Relaxed surfaces of MgCu5 (R32)

Miller indices refer to the conventional cell with roughly a = 4.5 Å, c = 12.8 Å. A slab's termination, or an adsorbate's site, needn't be the most stable one. Unless it was free, the lattice is the bulk crystal's, which may come from another functional.

A (0001) slab (20 Cu and 4 Mg atoms), relaxed in r2SCAN with the first 12 atoms held:
24
Lattice="4.5053 0 0 -2.2527 3.9017 0 0 0 29.1569" pbc="T T F"
Mg 2.253 1.301 11.429
Cu 0 2.601 11.387
Cu 0 0 11.47
Cu 0.727 1.342 13.542
Cu -1.453 2.601 13.542
Cu 0.727 3.86 13.542
Cu 2.253 1.301 15.615
Mg 0 0 15.656
Cu 0 2.601 15.697
Cu 2.979 0.042 17.77
Cu 0.799 1.301 17.77
Cu 2.979 2.559 17.77
Mg 0 2.601 6.783
Cu 0 0 7.328
Cu 2.253 1.301 7.394
Cu 0.685 1.306 9.32
Cu -1.464 2.655 9.32
Cu 0.779 3.842 9.32
Cu 0 0 19.839
Cu 2.253 1.301 19.889
Mg 0 2.601 19.891
Cu 3.032 0.044 21.95
Cu 0.774 1.254 21.95
Cu 2.952 2.604 21.95

A (11-20) slab (25 Cu and 5 Mg atoms), relaxed in r2SCAN with the first 12 atoms held:
30
Lattice="4.9635 0 0 0.8741 6.6461 0 0 0 24.1298" pbc="T T F"
Cu 1.822 1.072 10.139
Cu 4.016 5.574 10.139
Cu 0.437 3.323 10.212
Mg 0 0 11.665
Cu 3.565 2.194 11.665
Cu 2.272 4.452 11.665
Cu 1.097 2.251 12.392
Cu 4.741 4.395 12.392
Cu 2.482 0 12.464
Cu 4.317 1.129 13.918
Mg 2.919 3.323 13.918
Cu 1.521 5.517 13.918
Mg 0 0 6.865
Cu 3.53 2.226 7.249
Cu 2.307 4.42 7.249
Cu 2.482 0 7.946
Cu 1.067 2.246 7.897
Cu 4.77 4.4 7.897
Cu 4.325 1.089 9.341
Cu 1.513 5.557 9.341
Mg 2.919 3.323 9.445
Cu 1.778 1.06 14.569
Cu 0.437 3.323 14.583
Cu 4.059 5.586 14.569
Cu 3.598 2.204 16.195
Cu 2.24 4.442 16.195
Mg 0 0 16.487
Cu 1.186 2.284 16.626
Cu 4.651 4.362 16.626
Cu 2.482 0 16.662

A (10-14) slab (25 Cu and 5 Mg atoms), relaxed in r2SCAN:
30
Lattice="4.5053 0 0 0 6.7033 0 0 0 25.7499" pbc="T T F"
Cu 1.166 3.175 7.493
Cu 3.405 3.235 7.533
Mg 0.004 0.545 7.562
Cu 2.294 5.483 7.845
Cu 2.258 1.376 8.672
Cu 0.122 4.899 8.767
Cu 4.502 2.396 9.588
Mg 2.232 3.782 10.046
Cu 3.138 6.263 9.966
Cu 0.863 0.236 10.416
Cu 2.875 1.498 11.275
Cu 4.458 4.607 11.26
Cu 0.666 2.393 12.032
Cu 2.143 5.603 12.114
Mg 4.384 0 12.875
Cu 2.924 3.352 12.875
Cu 2.143 1.1 13.636
Cu 0.666 4.31 13.718
Cu 4.458 2.096 14.49
Cu 2.875 5.205 14.475
Cu 0.863 6.467 15.334
Mg 2.232 2.921 15.703
Cu 3.138 0.44 15.784
Cu 4.502 4.308 16.162
Cu 0.122 1.805 16.983
Cu 2.258 5.328 17.078
Cu 2.294 1.22 17.905
Cu 3.405 3.468 18.216
Mg 0.004 6.158 18.188
Cu 1.166 3.529 18.256

A (11-23) slab (30 Cu and 6 Mg atoms), relaxed in r2SCAN with the first 12 atoms held:
36
Lattice="4.9635 0 0 2.0447 7.5308 0 0 0 24.6321" pbc="T T F"
Cu 4.741 1.451 11.136
Cu 5.401 3.881 11.136
Cu 6.06 6.441 11.2
Cu 2.272 2.078 11.508
Mg 2.919 4.598 11.489
Cu 3.565 7.118 11.469
Cu 3.356 0.393 13.124
Cu 4.741 5.494 13.124
Cu 4.016 2.953 13.188
Mg 0.874 1.11 13.477
Cu 1.521 3.63 13.457
Cu 2.272 6.121 13.496
Mg 5.061 4.032 7.12
Cu 1.763 0.875 7.285
Cu 3.122 5.911 7.347
Cu 2.578 3.254 7.395
Cu 4.299 1.461 7.546
Cu 5.614 6.601 7.521
Cu 1.752 4.907 9.13
Cu 1.064 2.429 9.188
Cu 2.447 7.359 9.207
Mg 2.892 0.565 9.522
Cu 3.647 3.084 9.512
Cu 4.325 5.52 9.471
Cu 2.745 2.01 15.104
Cu 3.363 4.445 15.062
Cu 4.018 6.957 15.101
Mg 5.868 5.144 15.444
Cu 4.432 0.163 15.508
Cu 5.177 2.627 15.528
Cu 1.453 0.956 16.924
Cu 1.982 3.462 17.098
Cu 2.689 6.068 17.078
Cu 4.376 4.242 17.328
Cu 5.119 6.635 17.365
Mg 3.952 1.632 17.72
